Relaxed crystal structures

Sr2Ti2As2OF2 (I4/mmm), relaxed in r2SCAN:
{"group": "I4/mmm", "cell": {"a": 4.048, "c": 19.511}, "sites": [["Sr", "4e", 0, 0, 0.1774], ["Ti", "4c", 0, 0.5, 0], ["As", "4e", 0, 0, 0.4081], ["O", "2a", 0, 0, 0], ["F", "4d", 0, 0.5, 0.25]]}

SrAs2O6 (P-31m), relaxed in SCAN:
{"group": "P-31m", "cell": {"a": 4.869, "c": 5.427}, "sites": [["Sr", "1a", 0, 0, 0], ["As", "2d", "1/3", "2/3", 0.5], ["O", "6k", 0.3833, 0, 0.3084]]}

GaAsO4 (I-4), relaxed in r2SCAN:
{"group": "I-4", "cell": {"a": 5.077, "c": 7.533}, "sites": [["As", "2a", 0, 0, 0], ["Ga", "2c", 0, 0.5, 0.25], ["O", "8g", 0.1508, 0.2331, 0.1222]]}

AlAsO4 (C2221), relaxed in r2SCAN:
{"group": "C222_1", "cell": {"a": 7.159, "b": 7.154, "c": 7.093}, "sites": [["As", "4a", 0.3192, 0, 0], ["Al", "4b", 0, 0.1834, 0.25], ["O", "8c", 0.1905, 0.0414, 0.1927], ["O", "8c", 0.4554, 0.1841, 0.9522]]}

Na2SbAsO6 (Imma), relaxed in r2SCAN:
{"group": "Imma", "cell": {"a": 7.08, "b": 6.949, "c": 9.888}, "sites": [["As", "4a", 0, 0, 0], ["Sb", "4c", 0.25, 0.25, 0.25], ["Na", "4b", 0, 0, 0.5], ["Na", "4d", 0.25, 0.25, 0.75], ["O", "4e", 0, 0.25, 0.9377], ["O", "4e", 0, 0.25, 0.3386], ["O", "16j", 0.1892, 0.0385, 0.1239]]}

FeAsO4 (C2221), relaxed in r2SCAN:
{"group": "C222_1", "cell": {"a": 7.344, "b": 7.303, "c": 7.233}, "sites": [["As", "4a", 0.3272, 0, 0], ["Fe", "4b", 0, 0.1762, 0.25], ["O", "8c", 0.2003, 0.0304, 0.1916], ["O", "8c", 0.46, 0.1843, 0.962]]}

Ag2SbAsO6 (Imma), relaxed in r2SCAN:
{"group": "Imma", "cell": {"a": 7.162, "b": 6.955, "c": 9.947}, "sites": [["As", "4a", 0, 0, 0], ["Sb", "4c", 0.25, 0.25, 0.25], ["Ag", "4b", 0, 0, 0.5], ["Ag", "4d", 0.25, 0.25, 0.75], ["O", "4e", 0, 0.25, 0.9402], ["O", "4e", 0, 0.25, 0.3353], ["O", "16j", 0.1859, 0.0416, 0.1236]]}

CaAsOF5 (P1), relaxed in r2SCAN:
{"group": "P1", "cell": {"a": 5.685, "b": 5.606, "c": 5.434, "alpha": 52.99, "beta": 55.88, "gamma": 56.55}, "sites": [["As", "1a", 0, 0, 0], ["Ca", "1a", 0.4654, 0.4933, 0.5123], ["O", "1a", 0.3141, 0.0767, 0.8257], ["F", "1a", 0.7515, 0.3352, 0.0965], ["F", "1a", 0.0242, 0.7639, 0.4033], ["F", "1a", 0.6633, 0.9041, 0.2031], ["F", "1a", 0.1743, 0.6491, 0.9377], ["F", "1a", 0.9001, 0.2145, 0.642]]}
